Relaxed structures: P63/mmc V2AlC(0001) on F-43m ZnS(111)A

7 cells of V2AlC(0001) on 4 of ZnS(111)A, with [1-540] along [10-1]; the film is strained by −0.3% and −0.3% in the plane and +0.2% along its normal. The learned potential PET-MAD placed the film on the substrate, for up to three pairs of terminations. DFT then relaxed up to 6 Å on each side of the interface, with the rest of the substrate held and the rest of the film rigid, and the same atoms of each slab alone.

The interface (14 Al, 14 C, 32 S, 28 V and 32 Zn atoms), relaxed in r2SCAN+rVV10:
120
Lattice="7.595 0 0 -3.7975 6.5775 0 0 0 50.4" pbc="T T F"
Zn -0.002 6.574 7.149
S 3.798 4.388 7.882
S 1.969 1.057 7.966
S 5.622 1.058 7.959
S 0.003 4.468 7.979
Zn -0.002 2.191 8.55
Zn 3.796 2.352 8.862
Zn -2.036 5.405 8.867
Zn 2.04 5.409 8.865
S 0 2.194 10.957
S 3.797 2.2 11.16
S -1.904 5.479 11.166
S 1.905 5.481 11.162
Zn 0.001 0.033 11.877
Zn 3.798 0.003 11.883
Zn -1.873 3.274 11.875
Zn 1.873 3.276 11.874
S 0 0 14.202
S 3.798 0 14.202
S -1.899 3.289 14.202
S 1.899 3.289 14.202
Zn 1.899 1.096 14.977
Zn 5.696 1.096 14.977
Zn 0 4.385 14.977
Zn 3.797 4.385 14.977
S 1.899 1.096 17.302
S 5.696 1.096 17.302
S 0 4.385 17.302
S 3.797 4.385 17.302
Zn 0 2.192 18.078
Zn 3.797 2.192 18.078
Zn -1.899 5.481 18.078
Zn 1.899 5.481 18.078
S 0 2.192 20.403
S 3.797 2.192 20.403
S -1.899 5.481 20.403
S 1.899 5.481 20.403
Zn 0 0 21.178
Zn 3.798 0 21.178
Zn -1.899 3.289 21.178
Zn 1.899 3.289 21.178
S 0 0 23.504
S 3.798 0 23.504
S -1.899 3.289 23.504
S 1.899 3.289 23.504
Zn 1.899 1.096 24.279
Zn 5.696 1.096 24.279
Zn 0 4.385 24.279
Zn 3.797 4.385 24.279
S 1.893 0.995 26.529
S 5.686 1.088 26.586
S 3.766 4.504 26.627
S -0.018 4.439 26.786
Zn 3.738 2.234 27.03
Zn 0.04 2.194 27.286
Zn 1.905 5.536 27.629
Zn -1.979 5.456 27.714
S 3.675 2.406 29.297
S 0.24 1.212 29.358
Zn 3.473 0.373 30.238
Zn 5.87 2.016 30.194
Zn 1.54 2.91 30.168
S 1.939 5.483 30.303
S -2.029 4.934 30.368
V 0.466 1.478 32.122
V 3.742 5.218 32.079
V 5.327 0.434 32.21
V 3.227 2.338 32.167
V 1.039 4.294 32.223
V -1.704 3.407 32.255
V -1.222 6.077 32.309
C 6.987 0.188 33.244
C 2.08 1.141 33.277
C 4.819 2.061 33.297
C -0.065 3.008 33.286
C 2.65 3.941 33.251
C -2.284 4.881 33.416
C 0.455 5.818 33.36
V 3.713 0.831 34.439
V 6.436 1.74 34.405
V 1.555 2.692 34.415
V 4.231 3.625 34.434
V 2.115 5.507 34.433
V -2.819 6.475 34.428
V -0.601 4.551 34.473
Al 5.348 0.499 36.592
Al 0.466 1.439 36.592
Al 3.178 2.379 36.592
Al -1.704 3.318 36.592
Al 1.008 4.258 36.592
Al 3.721 5.198 36.592
Al -1.162 6.137 36.592
V 3.72 0.814 38.742
V 6.433 1.754 38.742
V 1.55 2.693 38.742
V 4.263 3.633 38.742
V -0.62 4.573 38.742
V 2.093 5.512 38.742
V -2.79 6.452 38.742
C 6.975 0.188 39.879
C 2.093 1.128 39.879
C 4.805 2.068 39.879
C -0.077 3.007 39.879
C 2.635 3.947 39.879
C -2.247 4.886 39.879
C 0.465 5.826 39.879
V 5.349 0.5 41.005
V 0.467 1.439 41.005
V 3.179 2.379 41.005
V -1.703 3.319 41.005
V 1.009 4.258 41.005
V 3.722 5.198 41.005
V -1.161 6.138 41.005
Al 3.727 0.816 43.212
Al 6.439 1.755 43.212
Al 1.556 2.695 43.212
Al 4.269 3.634 43.212
Al -0.613 4.574 43.212
Al 2.099 5.514 43.212
Al -2.784 6.453 43.212

The strained slab of P63/mmc V2AlC(0001) alone (14 Al, 14 C and 28 V atoms), relaxed in r2SCAN+rVV10:
56
Lattice="7.595 0 0 -3.7975 6.5775 0 0 0 24" pbc="T T F"
V 0.835 0.346 6.503
V 3.547 1.286 6.503
V 6.26 2.226 6.503
V 1.377 3.165 6.503
V 4.09 4.104 6.503
V -0.793 5.044 6.503
V 1.92 5.984 6.503
C 2.464 0.033 7.55
C 5.176 0.972 7.55
C 0.294 1.912 7.55
C 3.007 2.851 7.551
C -1.876 3.791 7.55
C 0.836 4.731 7.55
C 3.549 5.671 7.55
V 6.805 0.659 8.704
V 1.923 1.598 8.704
V 4.636 2.538 8.704
V -0.247 3.478 8.704
V 2.465 4.417 8.704
V -2.417 5.357 8.704
V 0.295 6.297 8.704
Al 0.837 0.346 10.872
Al 3.55 1.285 10.872
Al 6.262 2.225 10.872
Al 1.38 3.164 10.872
Al 4.092 4.104 10.872
Al -0.79 5.044 10.872
Al 1.922 5.983 10.872
V 6.804 0.66 13.023
V 1.922 1.6 13.023
V 4.634 2.54 13.023
V -0.248 3.479 13.023
V 2.464 4.419 13.023
V -2.418 5.358 13.023
V 0.294 6.298 13.023
C 2.465 0.034 14.159
C 5.177 0.974 14.159
C 0.295 1.914 14.159
C 3.007 2.853 14.159
C -1.875 3.793 14.159
C 0.837 4.733 14.159
C 3.55 5.672 14.159
V 0.839 0.346 15.285
V 3.551 1.285 15.285
V 6.264 2.225 15.285
V 1.381 3.165 15.285
V 4.094 4.104 15.285
V -0.789 5.044 15.285
V 1.924 5.984 15.285
Al 6.811 0.662 17.492
Al 1.928 1.601 17.492
Al 4.641 2.541 17.492
Al -0.242 3.48 17.492
Al 2.471 4.42 17.492
Al -2.412 5.36 17.492
Al 0.301 6.299 17.492

The interface (14 Al, 14 C, 32 S, 28 V and 32 Zn atoms), relaxed in r2SCAN+rVV10:
120
Lattice="7.595 0 0 -3.7975 6.5775 0 0 0 50.4" pbc="T T F"
S 1.9 1.062 6.982
S -0.032 4.409 6.985
S 3.834 4.409 6.983
Zn 0.385 2.419 7.917
Zn 3.415 2.419 7.914
Zn 1.9 5.043 7.915
Zn -1.897 5.488 7.857
S -0.017 2.185 10.18
S 3.81 2.186 10.179
S -1.898 5.483 10.202
S 1.898 5.5 10.179
Zn -1.901 3.311 10.959
Zn 1.896 3.291 10.971
Zn -3.78 6.568 10.959
Zn -0.018 6.57 10.958
S 0 0 13.288
S 3.798 0 13.288
S -1.899 3.289 13.288
S 1.899 3.289 13.288
Zn 1.899 1.096 14.063
Zn 5.696 1.096 14.063
Zn 0 4.385 14.063
Zn 3.797 4.385 14.063
S 1.899 1.096 16.388
S 5.696 1.096 16.388
S 0 4.385 16.388
S 3.797 4.385 16.388
Zn 0 2.192 17.163
Zn 3.797 2.192 17.163
Zn -1.899 5.481 17.163
Zn 1.899 5.481 17.163
S 0 2.192 19.489
S 3.797 2.192 19.489
S -1.899 5.481 19.489
S 1.899 5.481 19.489
Zn 0 0 20.264
Zn 3.798 0 20.264
Zn -1.899 3.289 20.264
Zn 1.899 3.289 20.264
S 0 0 22.59
S 3.798 0 22.59
S -1.899 3.289 22.59
S 1.899 3.289 22.59
Zn 1.899 1.096 23.365
Zn 5.696 1.096 23.365
Zn 0 4.385 23.365
Zn 3.797 4.385 23.365
S 5.678 1.066 25.646
S 1.891 1.11 25.712
S -0.003 4.394 25.704
S 3.827 4.419 25.704
Zn -0.061 2.184 26.425
Zn 3.829 2.208 26.42
Zn 1.907 5.486 26.47
Zn -1.871 5.502 26.569
S -0.225 2.141 28.729
S 3.932 2.226 28.715
S 1.895 5.441 28.834
S -1.85 5.548 28.91
Zn 1.824 3.164 29.03
Zn 3.912 0.04 29.871
Zn -1.901 3.43 29.912
Zn 3.74 6.489 29.882
S 1.876 1.589 30.877
V 1.945 5.968 32.344
V 3.542 1.254 32.416
V 6.25 2.232 32.386
V 1.404 3.146 32.445
V 4.117 4.122 32.382
V -0.797 4.984 32.364
V 0.799 0.343 32.457
C 2.466 0.006 33.484
C 5.211 0.947 33.469
C 0.29 1.915 33.518
C 3.024 2.847 33.497
C -1.879 3.776 33.494
C 0.817 4.752 33.465
C 3.531 5.632 33.514
V 6.803 0.639 34.629
V 1.932 1.588 34.649
V 4.642 2.518 34.614
V -0.246 3.482 34.62
V 2.448 4.411 34.617
V -2.419 5.342 34.621
V 0.3 6.294 34.608
Al 0.839 0.335 36.784
Al 3.551 1.274 36.784
Al 6.263 2.214 36.784
Al 1.381 3.154 36.784
Al 4.093 4.093 36.784
Al -0.789 5.033 36.784
Al 1.924 5.973 36.784
V 6.806 0.649 38.934
V 1.923 1.589 38.934
V 4.636 2.529 38.934
V -0.247 3.468 38.934
V 2.466 4.408 38.934
V -2.417 5.348 38.934
V 0.296 6.287 38.934
C 2.466 0.024 40.071
C 5.178 0.963 40.071
C 0.296 1.903 40.071
C 3.008 2.842 40.071
C -1.874 3.782 40.071
C 0.838 4.722 40.071
C 3.551 5.661 40.071
V 0.84 0.335 41.197
V 3.552 1.275 41.197
V 6.265 2.214 41.197
V 1.382 3.154 41.197
V 4.095 4.094 41.197
V -0.788 5.033 41.197
V 1.925 5.973 41.197
Al 6.812 0.651 43.404
Al 1.929 1.59 43.404
Al 4.642 2.53 43.404
Al -0.241 3.47 43.404
Al 2.472 4.409 43.404
Al -2.41 5.349 43.404
Al 0.302 6.289 43.404

The interface (14 Al, 14 C, 32 S, 28 V and 32 Zn atoms), relaxed in r2SCAN+rVV10:
120
Lattice="7.595 0 0 -3.7975 6.5775 0 0 0 50.4" pbc="T T F"
S 1.9 1.062 7.061
S -0.032 4.409 7.063
S 3.834 4.409 7.062
Zn -1.897 5.488 7.936
Zn 0.385 2.419 7.995
Zn 3.415 2.419 7.992
Zn 1.9 5.043 7.993
S -0.017 2.185 10.259
S 3.81 2.186 10.257
S -1.898 5.483 10.281
S 1.898 5.5 10.257
Zn -1.901 3.311 11.037
Zn 1.896 3.291 11.049
Zn -3.78 6.568 11.037
Zn -0.018 6.57 11.037
S 0 0 13.366
S 3.798 0 13.366
S -1.899 3.289 13.366
S 1.899 3.289 13.366
Zn 1.899 1.096 14.141
Zn 5.696 1.096 14.141
Zn 0 4.385 14.141
Zn 3.797 4.385 14.141
S 1.899 1.096 16.467
S 5.696 1.096 16.467
S 0 4.385 16.467
S 3.797 4.385 16.467
Zn 0 2.192 17.242
Zn 3.797 2.192 17.242
Zn -1.899 5.481 17.242
Zn 1.899 5.481 17.242
S 0 2.192 19.567
S 3.797 2.192 19.567
S -1.899 5.481 19.567
S 1.899 5.481 19.567
Zn 0 0 20.342
Zn 3.798 0 20.342
Zn -1.899 3.289 20.342
Zn 1.899 3.289 20.342
S 0 0 22.668
S 3.798 0 22.668
S -1.899 3.289 22.668
S 1.899 3.289 22.668
Zn 1.899 1.096 23.443
Zn 5.696 1.096 23.443
Zn 0 4.385 23.443
Zn 3.797 4.385 23.443
S 5.698 1.095 25.712
S 1.905 1.086 25.777
S -0.009 4.383 25.777
S 3.803 4.393 25.777
Zn -0.024 2.168 26.503
Zn 3.832 2.18 26.502
Zn 1.893 5.514 26.503
Zn -1.897 5.479 26.617
S -0.08 2.133 28.82
S 3.89 2.147 28.818
S 1.893 5.58 28.819
Zn 1.901 3.287 28.937
S -1.897 5.477 28.947
Zn -1.9 3.301 29.893
Zn -3.778 6.57 29.894
Zn -0.012 6.564 29.892
S 1.909 3.288 31.261
Al 3.05 0.157 32.467
Al 5.708 1.097 32.456
Al -1.371 3.867 32.469
Al 4.051 5.842 32.469
Al 0.718 1.869 32.577
Al 3.736 2.966 32.575
Al 1.278 5.03 32.577
V 1.388 0.47 34.627
V 4.081 1.411 34.626
V -0.804 2.346 34.627
V 4.612 4.247 34.628
V -0.271 5.149 34.628
V 2.449 6.109 34.626
V 1.909 3.289 34.708
C -0.254 0.781 35.755
C 2.462 1.716 35.777
C 5.164 2.667 35.756
C 0.273 3.597 35.778
C 2.998 4.551 35.777
C -1.887 5.481 35.765
C 0.822 6.416 35.756
V 2.999 0.155 36.889
V 5.71 1.095 36.891
V 0.824 2.027 36.898
V 3.548 2.974 36.899
V -1.343 3.913 36.89
V 1.365 4.86 36.9
V 4.082 5.794 36.888
Al 1.368 0.469 39.042
Al 4.081 1.408 39.042
Al -0.802 2.348 39.042
Al 1.911 3.288 39.042
Al 4.623 4.227 39.042
Al -0.259 5.167 39.042
Al 2.453 6.106 39.042
V 2.997 0.155 41.196
V 5.71 1.095 41.196
V 0.827 2.035 41.196
V 3.54 2.974 41.196
V -1.343 3.914 41.196
V 1.37 4.854 41.196
V 4.082 5.793 41.196
C -0.26 0.782 42.336
C 2.452 1.722 42.336
C 5.165 2.661 42.336
C 0.282 3.601 42.336
C 2.995 4.54 42.336
C -1.888 5.48 42.336
C 0.825 6.42 42.336
V 1.365 0.467 43.406
V 4.078 1.407 43.406
V -0.805 2.346 43.406
V 1.908 3.286 43.406
V 4.62 4.226 43.406
V -0.262 5.165 43.406
V 2.45 6.105 43.406

The strained slab of P63/mmc V2AlC(0001) alone (14 Al, 14 C and 28 V atoms), relaxed in r2SCAN+rVV10:
56
Lattice="7.595 0 0 -3.7975 6.5775 0 0 0 24" pbc="T T F"
Al 2.997 0.153 6.575
Al 5.71 1.093 6.575
Al 0.827 2.033 6.575
Al 3.54 2.972 6.575
Al -1.343 3.912 6.575
Al 1.37 4.852 6.575
Al 4.082 5.791 6.575
V 1.367 0.467 8.722
V 4.079 1.406 8.722
V -0.803 2.346 8.722
V 1.909 3.285 8.722
V 4.622 4.225 8.722
V -0.261 5.165 8.722
V 2.451 6.104 8.722
C -0.259 0.78 9.851
C 2.453 1.72 9.851
C 5.166 2.659 9.851
C 0.283 3.599 9.851
C 2.996 4.539 9.851
C -1.887 5.478 9.851
C 0.826 6.418 9.851
V 2.997 0.153 10.98
V 5.71 1.093 10.98
V 0.827 2.033 10.98
V 3.54 2.972 10.98
V -1.343 3.912 10.98
V 1.37 4.852 10.98
V 4.082 5.791 10.98
Al 1.368 0.467 13.127
Al 4.081 1.406 13.127
Al -0.802 2.346 13.127
Al 1.911 3.286 13.127
Al 4.623 4.225 13.127
Al -0.259 5.165 13.127
Al 2.453 6.105 13.127
V 2.997 0.154 15.281
V 5.71 1.093 15.281
V 0.827 2.033 15.281
V 3.54 2.973 15.281
V -1.343 3.912 15.281
V 1.37 4.852 15.281
V 4.082 5.791 15.281
C -0.26 0.78 16.42
C 2.452 1.72 16.42
C 5.165 2.659 16.42
C 0.282 3.599 16.42
C 2.995 4.539 16.42
C -1.888 5.478 16.42
C 0.825 6.418 16.42
V 1.365 0.465 17.491
V 4.078 1.405 17.491
V -0.805 2.344 17.491
V 1.908 3.284 17.491
V 4.62 4.224 17.491
V -0.262 5.163 17.491
V 2.45 6.103 17.491
